Relaxed structures from a DFT study of Cl on O's site in amorphous In-Ga-Zn oxide (In:Ga:Zn = 2:3:1)

They can include metastable forms and reference structures, such as a clean host or a free molecule. Learned potentials proposed many of the starting structures, and made any amorphous part.

A periodic cell (ClGa36In24O101Zn12, charge -1), relaxed in HSE06:
174
Lattice="12.9229 0 0 0 12.9229 0 0 0 12.9229" pbc="T T T"
O 3.578 2.339 0.105
Zn 12.613 3.546 0.083
Ga 2.87 4.068 0.206
O 1.204 4.731 0.435
Zn 5.871 4.776 0.494
O 8.7 2.776 0.582
O 1.563 7.894 0.621
Ga 9.513 4.413 0.737
Zn 1.212 11.363 0.7
O 8.123 5.69 0.789
Zn 10.541 11.645 0.921
O 6.364 1.202 1.038
Ga 12.217 8.807 0.993
O 4.436 8.329 1.146
O 10.532 9.671 1.108
O 5.7 11.028 1.13
O 1.124 0.33 1.19
O 3.77 12.724 1.228
O 11.78 2.21 1.267
Ga 2.752 9.119 1.315
Ga 7.109 12.326 1.279
Ga 2.7 1.237 1.364
O 3.995 5.009 1.356
O 8.905 12.855 1.552
Ga 7.382 2.522 1.812
In 1.03 6.209 1.875
O 12.132 7.214 1.918
In 6.363 9.196 1.898
O 0.164 10.186 1.914
Ga 12.588 0.816 2.129
O 6.264 3.911 2.147
Zn 4.417 6.715 2.296
O 2.583 2.703 2.473
O 8.145 10.099 2.519
O 9.909 4.499 2.573
O 11.399 12.426 2.627
Zn 7.825 6.174 2.749
Ga 9.682 9.159 2.698
O 2.878 10.285 2.706
O 12.86 4.529 2.848
Zn 11.387 3.185 2.857
O 6.277 7.357 2.926
In 4.504 11.651 2.912
O 2.553 6.93 3.128
O 9.38 7.37 3.079
O 6.596 12.417 3.147
In 4.266 3.756 3.155
In 9.634 0.404 3.433
In 11.06 6.161 3.356
O 8.028 2.026 3.492
O 0.416 1.681 3.612
Ga 1.161 3.41 3.68
Ga 12.495 10.479 3.715
O 5.533 9.983 3.766
O 10.785 9.772 4.092
O 4.784 5.659 4.244
Zn 7.423 10.894 4.215
O 4.276 0.342 4.254
O 10.657 2.031 4.345
Zn 2.582 9.406 4.356
In 6.33 1.045 4.456
O 2.553 4.321 4.493
O 5.527 2.986 4.644
In 9.019 3.476 4.647
O 7.65 5.264 4.641
O 0.669 9.237 4.64
Ga 3.083 6.237 4.784
In 5.849 8.228 4.834
O 0.013 11.924 4.83
O 12.438 6.252 4.855
O 8.564 12.504 4.989
O 10.227 5.04 5.239
Ga 6.008 4.653 5.28
O 3.785 8.095 5.33
In 12.611 1.174 5.449
O 7.668 9.335 5.395
O 0.176 3.426 5.574
In 8.827 6.7 5.86
In 0.391 7.663 5.999
O 2.817 10.581 6.007
In 3.688 0.785 6.119
Ga 11.898 4.844 6.072
In 10.168 9.114 6.116
Ga 1.243 11.47 6.137
O 2.104 6.164 6.337
O 1.595 0.41 6.447
O 6.084 0.754 6.508
O 8.119 3.123 6.577
In 1.835 4.05 6.711
O 6.556 7.463 6.733
O 3.4 2.689 6.796
Ga 8.762 12.211 6.771
O 5.372 4.909 6.952
Ga 3.516 9.069 7.02
O 10.092 11.004 7.122
O 11.902 8.561 7.199
Ga 7.132 9.345 7.22
O 7.278 11.245 7.238
O 11.813 1.023 7.343
O 10.963 3.713 7.407
O 12.764 5.783 7.432
O 5.189 9.911 7.393
O 1.675 8.51 7.548
Ga 7.192 1.784 7.559
O 0.187 11.079 7.619
Ga 5.568 11.742 7.734
Ga 9.208 4.04 7.801
O 8.67 5.782 7.782
O 8.707 0.761 7.942
Ga 5.478 6.477 7.924
O 3.911 12.641 7.912
O 3.941 7.462 8.107
O 8.772 8.927 8.171
O 0.92 2.723 8.308
Ga 2.246 6.724 8.259
Zn 1.929 1.032 8.362
In 4.436 3.53 8.388
Ga 12.16 12.451 8.357
Ga 12.021 2.656 8.468
Ga 0.066 9.411 8.472
O 2.617 4.827 8.625
O 6.302 2.683 8.865
Ga 9.764 10.527 8.972
Ga 12.386 5.978 9.195
O 6.039 12.656 9.282
In 8.891 7.136 9.357
O 10.673 12.237 9.387
O 0.656 0.001 9.533
O 3.363 1.976 9.543
O 9.052 3.493 9.549
O 5.367 5.243 9.497
Ga 9.669 0.862 9.576
O 11.32 9.655 9.587
O 0.992 6.907 9.708
Cl 6.417 8.042 9.659
Ga 4.322 0.375 9.794
O 12.391 4.272 9.867
O 10.925 6.826 9.88
O 11.184 1.889 9.983
O 1.23 9.737 9.954
O 8.306 11.079 9.997
In 1.611 3.542 10.173
In 7.146 3.981 10.302
Ga 1.507 11.467 10.497
Zn 10.624 3.851 10.7
O 3.211 12.081 10.663
Ga 7.203 12.579 10.729
O 8.151 5.766 10.832
O 8.402 1.069 10.866
Ga 4.303 5.804 10.903
Ga 11.011 8.409 10.904
O 3.428 7.424 11.074
O 9.181 8.373 11.209
O 3.128 4.493 11.344
In 1.475 8.196 11.394
O 5.573 10.199 11.375
O 5.355 0.426 11.502
In 12.509 0.685 11.47
In 7.741 9.919 11.611
O 0.688 2.425 11.687
O 0.427 11.765 11.915
O 6.072 3.437 11.975
In 4.957 8.396 12.04
O 12.361 8.435 12.097
O 5.665 6.28 12.169
Ga 7.627 6.745 12.27
In 4.35 11.573 12.417
O 7.649 11.851 12.421
O 10.847 0.039 12.461
O 10.882 4.425 12.488
Ga 5.322 1.878 12.574
Zn 9.267 1.053 12.732
O 2.687 10.209 12.726
O 7.095 8.394 12.921

A periodic cell (Ga36In24O102Zn12), relaxed in r2SCAN:
174
Lattice="12.9229 0 0 0 12.9229 0 0 0 12.9229" pbc="T T T"
Zn 12.606 3.438 0.004
O 3.556 2.266 0.054
Ga 2.846 3.979 0.164
O 1.18 4.645 0.389
Zn 5.897 4.86 0.372
O 8.739 2.794 0.479
O 1.566 7.869 0.571
Zn 1.159 11.329 0.597
Ga 9.61 4.407 0.674
O 8.534 5.933 0.736
Zn 10.461 11.564 0.938
Ga 12.171 8.798 0.981
O 6.334 1.305 1.078
O 4.433 8.377 1.063
O 5.741 10.99 1.106
O 1.166 0.232 1.239
O 11.73 2.111 1.181
O 10.472 9.594 1.219
O 3.853 12.698 1.2
O 4.024 4.887 1.32
Ga 2.733 9.121 1.266
Ga 7.064 12.396 1.272
Ga 2.727 1.172 1.364
O 8.886 12.824 1.552
Ga 7.439 2.631 1.748
In 0.963 6.174 1.77
O 12.05 7.174 1.843
In 6.416 9.157 1.861
O 0.178 10.163 1.869
O 6.59 4.225 2.024
Zn 4.337 6.691 2.037
Ga 12.572 0.739 2.058
O 2.525 2.674 2.427
O 9.882 4.395 2.545
Zn 7.677 5.923 2.584
O 8.153 10.017 2.643
O 11.406 12.327 2.624
O 6.218 7.249 2.724
O 2.953 10.247 2.688
Zn 11.356 3.068 2.79
O 12.762 4.501 2.757
Ga 9.681 9.084 2.863
In 4.539 11.608 2.918
O 2.541 6.861 2.986
O 6.586 12.39 3.145
In 4.143 3.813 3.154
In 11.05 6.062 3.29
In 9.609 0.363 3.435
O 8.006 2.026 3.438
O 9.318 7.306 3.402
O 0.304 1.697 3.538
Ga 1.076 3.407 3.618
Ga 12.454 10.598 3.641
O 5.694 9.909 3.89
O 4.232 0.357 4.207
O 10.803 9.836 4.153
In 6.261 1.107 4.348
O 10.607 2.005 4.347
O 4.719 5.754 4.32
Zn 2.436 9.507 4.332
Zn 7.435 10.853 4.277
O 2.468 4.354 4.407
O 5.502 3.073 4.495
O 7.571 5.204 4.525
In 9.007 3.504 4.599
In 5.498 7.966 4.606
O 0.566 9.301 4.61
Ga 2.933 6.255 4.711
O 12.481 6.252 4.759
O 12.918 11.992 4.822
O 8.639 12.308 4.975
O 10.174 5.159 5.169
O 3.529 8.122 5.248
Ga 5.957 4.688 5.301
In 12.559 1.214 5.423
O 0.134 3.448 5.503
In 8.574 6.798 5.521
O 8.453 8.926 5.647
Ga 11.854 4.894 6.009
In 0.358 7.676 5.955
O 2.803 10.634 5.974
In 3.717 0.815 6.122
Ga 1.24 11.539 6.123
In 10.347 9.552 6.243
O 2.048 6.139 6.319
O 6.509 7.44 6.294
O 1.597 0.475 6.431
O 6.141 0.833 6.41
O 8.088 3.217 6.533
O 3.474 2.79 6.683
In 1.804 4.04 6.678
Ga 8.663 12.243 6.799
O 5.536 4.97 7.025
Ga 3.479 9.079 6.981
O 7.251 11.063 7.005
O 11.868 8.573 7.19
O 11.752 1.06 7.323
O 10.921 3.734 7.288
Ga 7.202 9.105 7.333
O 10.22 11.36 7.291
O 12.668 5.866 7.361
O 5.161 9.814 7.375
Ga 7.162 1.89 7.519
O 8.859 6.016 7.475
O 1.649 8.525 7.495
O 0.135 11.073 7.549
Ga 9.194 4.227 7.673
Ga 5.567 11.587 7.712
O 3.959 12.582 7.841
O 8.632 0.793 7.936
Ga 5.621 6.629 7.953
O 3.957 7.453 8
O 0.876 2.752 8.232
Ga 2.262 6.741 8.234
O 9.036 9.104 8.214
Zn 1.869 1.055 8.342
Ga 12.058 12.436 8.265
Ga 11.965 2.712 8.404
In 4.434 3.608 8.364
Ga 0.119 9.418 8.455
O 2.58 4.851 8.617
O 6.789 7.84 8.79
O 6.273 2.69 8.885
Ga 12.332 6.043 9.131
Ga 9.84 10.64 9.1
In 8.794 7.216 9.206
O 6.064 12.6 9.2
O 3.345 1.954 9.427
O 8.997 3.746 9.439
O 0.613 12.921 9.438
Ga 9.63 0.929 9.535
O 5.336 5.289 9.506
O 0.927 6.997 9.632
O 11.413 9.733 9.625
O 10.747 12.352 9.574
Ga 4.336 0.372 9.688
O 12.359 4.323 9.778
O 10.847 6.848 9.848
O 11.09 2.014 9.932
O 1.304 9.784 9.885
O 8.304 11.162 9.995
In 1.534 3.551 10.131
In 7.088 4.122 10.273
Ga 1.512 11.524 10.425
Zn 10.572 3.954 10.616
O 3.23 12.106 10.617
Ga 7.174 12.692 10.695
O 8.384 1.168 10.838
O 8.079 5.946 10.781
Ga 11.036 8.411 10.846
Ga 4.184 5.797 10.859
O 3.39 7.473 10.918
In 12.359 0.617 11.319
O 3.063 4.442 11.307
O 9.206 8.423 11.3
O 5.569 10.138 11.252
O 5.382 0.441 11.434
In 1.48 8.268 11.354
O 0.621 2.339 11.587
In 7.691 10.021 11.605
O 0.4 11.77 11.834
In 5.006 8.315 11.945
O 6.072 3.447 11.951
O 5.477 6.273 12.124
O 12.35 8.468 12.081
Ga 8.195 7.024 12.242
O 10.959 4.424 12.411
In 4.358 11.537 12.36
O 7.595 11.957 12.403
Ga 5.321 1.886 12.53
O 10.794 12.864 12.479
Zn 9.282 1.046 12.709
O 2.651 10.212 12.674
O 7.112 8.413 12.859
